Relaxed surfaces of Rb5TlSe4 (Pmmn)

Miller indices refer to the conventional cell with roughly a = 10.2 Å, b = 10.7 Å, c = 8.2 Å. A slab's termination, or an adsorbate's site, needn't be the most stable one. Unless it was free, the lattice is the bulk crystal's, which may come from another functional.

A (011) slab (20 Rb, 16 Se and 4 Tl atoms), relaxed in r2SCAN+rVV10:
40
Lattice="9.9225 0 0 0 13.2912 0 0 0 27.9275" pbc="T T F"
Se 7.442 0.648 7.954
Rb 5.195 4.938 8.765
Rb 9.689 4.938 8.765
Rb 5.341 11.433 8.823
Rb 9.543 11.433 8.823
Se 0.226 8.186 9.755
Se 4.735 8.186 9.755
Rb 2.481 1.253 10.035
Tl 7.442 1.143 10.533
Se 2.481 4.489 10.542
Tl 2.481 7.215 10.843
Se 7.442 3.82 11.068
Rb 7.442 7.113 11.501
Se 5.179 0.046 11.637
Se 9.705 0.046 11.637
Rb 0.139 10.028 12.637
Rb 4.822 10.028 12.637
Rb 0.27 3.255 12.853
Rb 4.691 3.255 12.853
Se 2.481 7.725 13.507
Se 7.442 8.778 14.42
Rb 5.232 13.247 15.074
Rb 9.652 13.247 15.074
Rb 5.101 6.474 15.291
Rb 9.783 6.474 15.291
Se 0.218 3.166 16.29
Se 4.743 3.166 16.29
Rb 2.481 9.39 16.427
Se 2.481 12.683 16.86
Tl 7.442 9.288 17.085
Tl 2.481 2.069 17.395
Se 7.442 12.014 17.386
Rb 7.442 1.959 17.892
Se 5.187 8.317 18.173
Se 9.696 8.317 18.173
Rb 0.38 5.07 19.104
Rb 4.581 5.07 19.104
Rb 0.233 11.565 19.163
Rb 4.728 11.565 19.163
Se 2.481 2.563 19.974

A (101) slab (20 Rb, 16 Se and 4 Tl atoms), relaxed in r2SCAN+rVV10:
40
Lattice="10.4724 0 0 0 12.8624 0 0 0 27.2539" pbc="T T F"
Rb 7.854 11.714 7.877
Se 7.854 8.34 8.087
Rb 5.549 3.029 8.773
Rb 10.16 3.029 8.773
Rb 0.468 9.256 8.787
Rb 4.768 9.256 8.787
Se 0.344 12.632 9.02
Se 4.892 12.632 9.02
Tl 2.618 0.633 10.236
Se 2.618 3.334 10.156
Tl 7.854 7.434 10.589
Se 7.854 4.72 10.757
Se 5.61 8.369 11.837
Se 10.098 8.369 11.837
Rb 0.528 5.155 12.066
Rb 4.709 5.155 12.066
Rb 5.84 11.782 12.162
Rb 9.869 11.782 12.162
Se 2.618 12.618 12.8
Rb 2.618 9.263 13.131
Rb 7.854 3.913 14.123
Se 7.854 0.558 14.454
Rb 0.603 1.395 15.092
Rb 4.633 1.395 15.092
Rb 5.764 8.022 15.188
Rb 9.945 8.022 15.188
Se 0.374 4.807 15.417
Se 4.862 4.807 15.417
Se 2.618 8.456 16.497
Tl 2.618 5.742 16.665
Tl 7.854 12.543 17.018
Se 7.854 9.842 17.097
Se 5.58 0.544 18.234
Se 10.128 0.544 18.234
Rb 5.704 3.92 18.467
Rb 10.004 3.92 18.467
Rb 0.312 10.148 18.481
Rb 4.924 10.148 18.481
Se 2.618 4.836 19.167
Rb 2.618 1.462 19.377

A (021) slab (30 Rb, 24 Se and 6 Tl atoms), relaxed in r2SCAN+rVV10 with the first 20 atoms held:
60
Lattice="9.9225 0 0 0 19.4322 0 0 0 28.0281" pbc="T T F"
Rb 5.055 9.97 12.361
Rb 9.829 9.97 12.361
Rb 2.481 6.027 12.466
Tl 7.442 5.557 12.767
Rb 5.055 0.881 13.341
Rb 9.829 0.881 13.341
Se 5.195 4.301 13.57
Se 9.689 4.301 13.57
Se 2.481 18.177 13.551
Se 7.442 8.048 13.816
Se 2.481 8.884 14.212
Se 0.233 12.63 14.458
Se 4.728 12.63 14.458
Se 7.442 18.187 14.477
Rb 0.094 16.05 14.687
Rb 4.868 16.05 14.687
Tl 2.481 11.374 15.261
Rb 7.442 10.905 15.562
Rb 0.094 6.961 15.667
Rb 4.868 6.961 15.667
Rb 2.481 12.868 7.924
Rb 4.997 17.033 7.994
Rb 9.887 17.033 7.994
Rb 5.1 7.714 8.75
Rb 9.784 7.714 8.75
Tl 7.442 12.413 9.044
Se 5.157 11.276 9.111
Se 9.727 11.276 9.111
Se 2.481 5.913 9.188
Se 7.442 15.026 9.362
Se 2.481 15.775 9.608
Se 0.229 0.076 10.069
Se 4.733 0.076 10.069
Rb 0.153 3.631 10.076
Rb 4.808 3.631 10.076
Se 7.442 5.753 10.1
Tl 2.481 18.335 10.844
Rb 7.442 17.878 11.216
Rb 0.228 13.99 11.354
Rb 4.734 13.99 11.354
Rb 5.189 2.941 16.674
Rb 9.695 2.941 16.674
Rb 2.481 18.486 16.813
Tl 7.442 18.028 17.184
Se 2.481 11.178 17.928
Rb 5.114 13.301 17.952
Rb 9.769 13.301 17.952
Se 5.19 16.855 17.959
Se 9.694 16.855 17.959
Se 7.442 1.156 18.42
Se 2.481 1.905 18.666
Se 7.442 11.018 18.841
Se 0.196 5.655 18.917
Se 4.766 5.655 18.917
Tl 2.481 4.518 18.984
Rb 0.138 9.217 19.278
Rb 4.823 9.217 19.278
Rb 0.035 19.33 20.034
Rb 4.926 19.33 20.034
Rb 7.442 4.063 20.104

A (201) slab (30 Rb, 24 Se and 6 Tl atoms), relaxed in r2SCAN+rVV10 with the first 20 atoms held:
60
Lattice="10.4724 0 0 0 19.1415 0 0 0 26.5501" pbc="T T F"
Rb 5.818 6.321 12.193
Rb 9.891 6.321 12.193
Tl 7.854 11.192 12.354
Rb 5.818 15.795 12.353
Rb 9.891 15.795 12.353
Rb 7.854 2.097 12.642
Se 2.618 16.914 12.649
Se 2.618 7.101 13.048
Se 5.629 12.502 13.148
Se 10.08 12.502 13.148
Se 0.392 3.351 13.402
Se 4.844 3.351 13.402
Se 7.854 8.752 13.502
Rb 2.618 13.756 13.908
Se 7.854 18.081 13.902
Rb 0.582 0.058 14.197
Rb 4.654 0.058 14.197
Tl 2.618 4.661 14.196
Rb 0.582 9.532 14.357
Rb 4.654 9.532 14.357
Rb 5.506 18.5 7.754
Rb 10.203 18.5 7.754
Rb 5.66 8.844 8.166
Rb 10.048 8.844 8.166
Rb 7.854 14.236 8.553
Tl 7.854 4.223 8.801
Se 5.626 5.467 8.816
Se 10.083 5.467 8.816
Se 2.618 0.154 8.934
Se 2.618 9.754 8.914
Se 0.335 15.59 9.124
Se 4.901 15.59 9.124
Se 7.854 1.631 9.173
Se 7.854 11.057 9.629
Rb 2.618 6.619 9.718
Rb 0.642 12.239 9.941
Rb 4.594 12.239 9.941
Tl 2.618 16.783 9.948
Rb 0.615 2.503 10.158
Rb 4.621 2.503 10.158
Rb 5.851 13.35 16.392
Rb 9.857 13.35 16.392
Rb 5.878 3.614 16.61
Rb 9.831 3.614 16.61
Tl 7.854 18.212 16.602
Rb 7.854 9.234 16.832
Se 2.618 4.796 16.921
Se 5.571 0.263 17.426
Se 10.137 0.263 17.426
Se 2.618 14.222 17.377
Se 7.854 6.099 17.636
Se 7.854 15.699 17.616
Se 0.39 10.386 17.734
Se 4.847 10.386 17.734
Tl 2.618 11.631 17.749
Rb 2.618 1.617 17.997
Rb 0.424 7.009 18.384
Rb 4.812 7.009 18.384
Rb 0.27 16.495 18.796
Rb 4.967 16.495 18.796

A (031) slab (40 Rb, 32 Se and 8 Tl atoms), relaxed in r2SCAN+rVV10 with the first 22 atoms held:
80
Lattice="9.9225 0 0 0 26.6933 0 0 0 29.5248" pbc="T T F"
Se 7.442 20.84 12.826
Se 2.481 21.599 13.355
Se 2.481 4.18 14.239
Se 0.233 25.253 14.216
Se 4.728 25.253 14.216
Rb 5.055 6.322 14.384
Rb 9.829 6.322 14.384
Rb 2.481 11.541 14.372
Rb 0.094 19.462 14.472
Rb 4.868 19.462 14.472
Tl 7.442 11.029 14.59
Tl 2.481 23.881 14.801
Rb 5.055 15.448 14.919
Rb 9.829 15.448 14.919
Rb 0.094 1.895 15.007
Rb 4.868 1.895 15.007
Rb 7.442 23.369 15.02
Se 7.442 4.037 15.153
Se 5.195 9.657 15.175
Se 9.689 9.657 15.175
Se 7.442 13.312 16.036
Se 2.481 14.071 16.566
Rb 2.481 26.637 7.81
Rb 5.016 4.059 8.568
Rb 9.868 4.059 8.568
Se 5.14 24.985 8.88
Se 9.744 24.985 8.88
Tl 7.442 26.05 8.961
Se 7.442 1.919 9.664
Se 2.481 2.571 9.94
Rb 5.103 13.832 10.859
Rb 9.781 13.832 10.859
Se 0.239 6.153 11.047
Se 4.723 6.153 11.047
Rb 2.481 19.113 11.011
Se 2.481 12.006 11.149
Rb 0.225 0.58 11.425
Rb 4.736 0.58 11.425
Tl 2.481 4.839 11.583
Rb 0.151 9.614 11.611
Rb 4.811 9.614 11.611
Rb 5.013 23.016 11.674
Rb 9.871 23.016 11.674
Rb 7.442 4.39 11.89
Se 5.153 17.206 11.866
Se 9.731 17.206 11.866
Se 7.442 11.719 12.019
Tl 7.442 18.364 11.957
Se 2.481 23.33 17.398
Rb 2.481 3.949 17.497
Se 0.267 17.756 17.489
Se 4.694 17.756 17.489
Rb 0.066 11.996 17.652
Rb 4.896 11.996 17.652
Tl 7.442 3.44 17.788
Rb 5.129 25.382 17.782
Rb 9.755 25.382 17.782
Rb 5.184 7.787 17.985
Rb 9.7 7.787 17.985
Tl 2.481 16.298 18.034
Rb 7.442 15.811 18.185
Rb 0.154 21.128 18.222
Rb 4.807 21.128 18.222
Se 7.442 22.974 18.262
Se 5.19 2.161 18.37
Se 9.694 2.161 18.37
Se 7.442 5.759 19.442
Se 2.481 6.445 19.816
Tl 2.481 8.966 20.531
Se 0.192 10.098 20.643
Se 4.769 10.098 20.643
Se 2.481 15.533 20.639
Rb 0.029 4.243 20.827
Rb 4.932 4.243 20.827
Rb 5.063 17.524 20.867
Rb 9.821 17.524 20.867
Se 7.442 15.344 21.475
Rb 7.442 8.327 21.553
Rb 0.113 13.417 21.69
Rb 4.848 13.417 21.69

A (010) slab (10 Rb, 8 Se and 2 Tl atoms), relaxed in r2SCAN+rVV10 with the first 10 atoms held:
20
Lattice="8.1844 0 0 0 9.9225 0 0 0 24.3361" pbc="T T F"
Se 4.916 0.233 11.15
Tl 6.407 2.481 11.15
Se 4.916 4.728 11.15
Rb 6.964 7.442 11.15
Rb 2.158 0.094 13.186
Rb 2.158 4.868 13.186
Se 7.939 2.481 13.376
Se 0.245 7.442 14.16
Rb 6.026 5.055 14.35
Rb 6.026 9.829 14.35
Rb 6.313 5.093 8.002
Rb 6.313 9.791 8.002
Se 0.388 7.442 8.268
Se 7.982 2.481 8.967
Rb 2.124 0.117 9.19
Rb 2.124 4.844 9.19
Tl 2.264 7.442 15.91
Se 3.219 5.128 16.364
Se 3.219 9.756 16.364
Rb 1.15 2.481 16.645

A (100) slab (20 Rb, 16 Se and 4 Tl atoms), relaxed in r2SCAN+rVV10 with the first 20 atoms held:
40
Lattice="8.1844 0 0 0 10.4724 0 0 0 33.4979" pbc="T T F"
Se 7.939 0.392 12.911
Tl 6.407 2.618 12.911
Se 7.939 4.844 12.911
Rb 1.221 7.854 12.911
Se 4.916 2.618 15.158
Rb 2.158 0.582 15.298
Rb 2.158 4.654 15.298
Rb 6.026 5.818 15.485
Rb 6.026 9.891 15.485
Se 3.269 7.854 15.625
Rb 6.964 2.618 17.873
Se 0.245 5.629 17.873
Tl 1.778 7.854 17.873
Se 0.245 10.08 17.873
Se 3.269 7.854 20.12
Rb 6.026 5.818 20.26
Rb 6.026 9.891 20.26
Rb 2.158 0.582 20.447
Rb 2.158 4.654 20.447
Se 4.916 2.618 20.587
Rb 7.128 2.618 7.644
Se 0.433 5.556 7.995
Se 0.433 10.153 7.995
Tl 1.361 7.854 8.572
Rb 6.088 5.789 10.247
Rb 6.088 9.92 10.247
Se 3.335 7.854 10.346
Rb 2.274 0.648 10.618
Se 5.078 2.618 10.55
Rb 2.274 4.588 10.618
Rb 1.23 7.854 22.761
Se 7.917 0.404 22.891
Tl 6.357 2.618 22.857
Se 7.917 4.832 22.891
Se 4.791 2.618 25.05
Rb 2.152 0.49 25.211
Rb 2.152 4.746 25.211
Rb 5.86 5.743 25.343
Rb 5.86 9.966 25.343
Se 3.292 7.854 25.352

A (001) slab (20 Rb, 16 Se and 4 Tl atoms), relaxed in r2SCAN+rVV10:
40
Lattice="9.9225 0 0 0 10.4724 0 0 0 30.6216" pbc="T T F"
Se 0.231 7.854 8.113
Se 4.73 7.854 8.113
Rb 0.009 0.457 9.06
Rb 4.952 0.457 9.06
Rb 0.009 4.779 9.06
Rb 4.952 4.779 9.06
Tl 2.481 7.854 9.492
Rb 7.442 7.854 10.061
Se 2.481 5.566 11.049
Se 2.481 10.143 11.049
Se 7.442 0.454 11.356
Se 7.442 4.783 11.356
Rb 2.481 2.618 12.565
Tl 7.442 2.618 12.971
Rb 0.054 5.805 13.36
Rb 4.908 5.805 13.36
Rb 0.054 9.903 13.36
Rb 4.908 9.903 13.36
Se 5.24 2.618 14.516
Se 9.644 2.618 14.516
Se 0.279 7.854 16.106
Se 4.683 7.854 16.106
Rb 5.015 0.569 17.261
Rb 9.869 0.569 17.261
Rb 5.015 4.667 17.261
Rb 9.869 4.667 17.261
Tl 2.481 7.854 17.65
Rb 7.442 7.854 18.057
Se 2.481 5.69 19.265
Se 2.481 10.019 19.265
Se 7.442 0.329 19.572
Se 7.442 4.907 19.572
Rb 2.481 2.618 20.56
Tl 7.442 2.618 21.129
Rb 4.97 5.693 21.562
Rb 9.914 5.693 21.562
Rb 4.97 10.015 21.562
Rb 9.914 10.015 21.562
Se 5.192 2.618 22.509
Se 9.692 2.618 22.509

A (110) slab (20 Rb, 16 Se and 4 Tl atoms), relaxed in r2SCAN+rVV10 with the first 14 atoms held:
40
Lattice="8.1844 0 0 0 14.4266 0 0 0 30.3057" pbc="T T F"
Se 0.245 1.602 13.082
Se 7.939 8.816 13.082
Se 3.269 4.764 13.183
Se 4.916 11.977 13.183
Rb 6.026 3.382 14.685
Rb 2.158 10.595 14.685
Rb 1.221 6.63 15.153
Rb 6.964 13.844 15.153
Rb 2.158 2.666 15.621
Rb 6.026 9.879 15.621
Se 4.916 1.284 17.123
Se 3.269 8.497 17.123
Se 7.939 4.445 17.223
Se 0.245 11.658 17.223
Rb 0.294 1.179 8.892
Rb 4.744 4.457 9.482
Rb 3.286 11.501 9.497
Se 0.051 4.457 9.975
Se 3.318 1.526 10.057
Se 4.855 8.726 10.107
Se 8.013 12.11 10.063
Rb 1.785 7.351 10.84
Rb 6.001 0.073 11.37
Tl 6.458 10.405 11.47
Tl 1.768 3.209 11.585
Rb 6.103 6.409 12.083
Rb 2.089 13.576 12.196
Rb 6.095 6.898 18.11
Rb 2.082 14.065 18.223
Tl 6.417 2.839 18.721
Tl 1.726 10.069 18.836
Rb 2.183 5.974 18.936
Rb 6.4 13.123 19.466
Se 4.867 4.521 20.248
Se 0.171 8.364 20.243
Se 3.329 11.748 20.198
Se 8.133 1.59 20.33
Rb 3.44 1.59 20.824
Rb 4.898 8.973 20.809
Rb 7.89 4.869 21.413

A (111) slab (20 Rb, 16 Se and 4 Tl atoms), relaxed in r2SCAN+rVV10 with the first 20 atoms held:
40
Lattice="12.8624 0 0 5.2078 12.2284 0 0 0 25.3533" pbc="T T F"
Se 14.79 8.202 10.908
Rb 8.956 10.585 10.899
Se 9.724 4.655 10.96
Rb 6.353 4.32 11.15
Tl 4.61 8.058 11.147
Se 5.585 10.574 11.284
Rb 12.928 5.406 11.602
Rb 15.244 11.492 11.649
Rb 1.31 1.508 11.87
Se 4.707 1.432 11.996
Se 5.395 6.726 13.357
Rb 8.792 6.65 13.483
Rb 12.928 8.894 13.705
Rb 10.036 2.751 13.751
Se 9.724 9.812 14.069
Tl 5.492 0.1 14.206
Rb 3.748 3.837 14.204
Se 13.24 3.502 14.393
Se 13.382 12.184 14.445
Rb 6.353 9.801 14.454
Rb 13.665 9.775 8.097
Se 10.514 10.006 8.111
Rb 5.28 11.821 8.196
Rb 8.895 7.189 8.351
Rb 2.56 5.82 8.519
Se 9.608 0.773 8.582
Rb 6.1 0.839 8.854
Se 13.357 3.079 9.034
Se 5.597 6.823 9
Tl 10.817 2.848 9.439
Tl 12.147 5.309 15.914
Se 9.607 5.078 16.32
Se 4.504 1.334 16.353
Rb 4.001 7.318 16.5
Rb 7.542 2.337 16.834
Se 13.356 7.384 16.772
Rb 1.206 0.968 17.003
Rb 10.029 8.565 17.158
Se 4.795 10.38 17.243
Rb 14.506 10.611 17.256

A (121) slab (30 Rb, 24 Se and 6 Tl atoms), relaxed in r2SCAN+rVV10 with the first 20 atoms held:
60
Lattice="12.8624 0 0 -2.4468 16.405 0 0 0 27.1784" pbc="T T F"
Rb 6.518 8.779 11.98
Rb 0.065 3.602 12.116
Se 9.915 8.666 12.074
Rb -1.301 11.671 12.227
Se 2.07 12.051 12.159
Se 9.724 4.349 12.763
Rb 5.273 12.548 13.012
Rb 6.353 4.212 13.123
Se 7.135 15.416 13.278
Tl 9.818 15.201 13.457
Tl 10.699 6.68 13.721
Se 0.519 6.464 13.9
Rb 3.748 1.264 14.056
Rb 2.382 9.333 14.166
Se 0.377 1.127 14.416
Se 5.585 9.83 15.02
Rb 8.956 10.209 14.951
Rb 10.036 1.873 15.062
Se 10.603 13.215 15.104
Rb 1.137 13.102 15.198
Rb 6.475 0.379 7.825
Rb 4.572 8.724 7.869
Se 2.494 13.876 8.219
Rb -0.376 12.33 8.409
Se 9.51 1.353 8.57
Se 1.519 9.607 8.85
Rb -0.123 1.161 8.917
Se 1.549 4.481 9.244
Rb 8.616 4.487 9.422
Tl 3.062 11.725 9.661
Se 5.655 11.197 9.853
Rb 7.391 14.408 9.857
Tl 3.92 4.035 10.028
Rb -0.725 7.355 10.056
Se 5.569 6.05 10.217
Se 5.034 1.88 10.926
Se -2.185 14.706 10.895
Rb 1.175 15.102 10.986
Rb 2.617 7.422 11.124
Rb 8.439 1.465 11.549
Rb 1.662 4.011 15.629
Rb 5.038 14.459 16.054
Rb 6.479 6.778 16.192
Se 5.067 3.596 16.252
Se 9.839 7.175 16.284
Se 2.085 15.831 16.961
Rb 8.38 14.526 17.122
Tl 6.182 1.441 17.151
Rb 0.264 7.473 17.321
Se 2 10.684 17.325
Tl 4.593 10.156 17.517
Rb 1.486 0.989 17.757
Se 8.553 0.995 17.934
Rb 10.224 4.314 18.261
Se 6.135 12.274 18.328
Se 0.591 4.123 18.608
Rb 8.031 9.551 18.769
Se 5.161 8.005 18.959
Rb 3.083 13.157 19.31
Rb 3.626 5.097 19.353

A (120) slab (30 Rb, 24 Se and 6 Tl atoms), relaxed in r2SCAN+rVV10 with the first 22 atoms held:
60
Lattice="8.1844 0 0 0 22.4388 0 0 0 29.575" pbc="T T F"
Se 4.916 0.516 12.363
Se 3.269 12.148 12.581
Rb 6.026 17.197 12.943
Rb 2.158 6.143 13.03
Se 7.939 19.928 13.283
Rb 6.964 2.916 13.63
Tl 1.778 14.135 13.63
Se 7.939 8.343 13.977
Rb 2.158 22.128 14.229
Rb 6.026 11.074 14.317
Se 3.269 16.123 14.679
Se 4.916 5.316 14.896
Rb 2.158 10.365 15.258
Rb 6.026 21.75 15.346
Se 0.245 13.097 15.598
Tl 6.407 7.304 15.945
Rb 1.221 18.523 15.945
Se 0.245 1.511 16.292
Rb 6.026 15.296 16.545
Rb 2.158 4.242 16.632
Se 4.916 9.291 16.994
Se 3.269 20.924 17.212
Rb 5.495 8.742 7.898
Se 3.198 2.62 8.214
Rb 3.423 21.542 8.716
Rb 6.4 2.143 9.297
Se 7.242 10.921 9.347
Se 8.067 21.587 9.335
Rb 7.886 18.199 9.413
Tl 2.425 4.67 9.478
Rb 1.601 12.979 9.679
Se 3.355 7.014 9.883
Se 4.836 18.991 10.31
Rb 5.887 13.378 10.925
Rb 1.808 1.32 11.031
Se 0.274 4.274 10.998
Rb 1.281 9.51 11.211
Tl 6.39 20.959 11.322
Se 0.355 15.369 11.599
Rb 6.106 6.645 11.854
Rb 2.279 18.009 12.152
Rb 5.906 3.43 17.423
Rb 2.079 14.794 17.721
Se 7.829 6.07 17.976
Tl 1.794 0.48 18.253
Rb 6.903 11.929 18.364
Rb 6.377 20.119 18.544
Rb 2.297 8.062 18.65
Se 7.911 17.165 18.577
Se 3.348 2.449 19.265
Se 4.829 14.425 19.692
Rb 6.583 8.46 19.896
Tl 5.76 16.77 20.097
Rb 0.299 3.241 20.162
Se 0.942 10.518 20.228
Se 0.117 22.291 20.24
Rb 1.785 19.296 20.278
Rb 4.761 22.336 20.859
Se 4.987 18.82 21.361
Rb 2.69 12.697 21.677
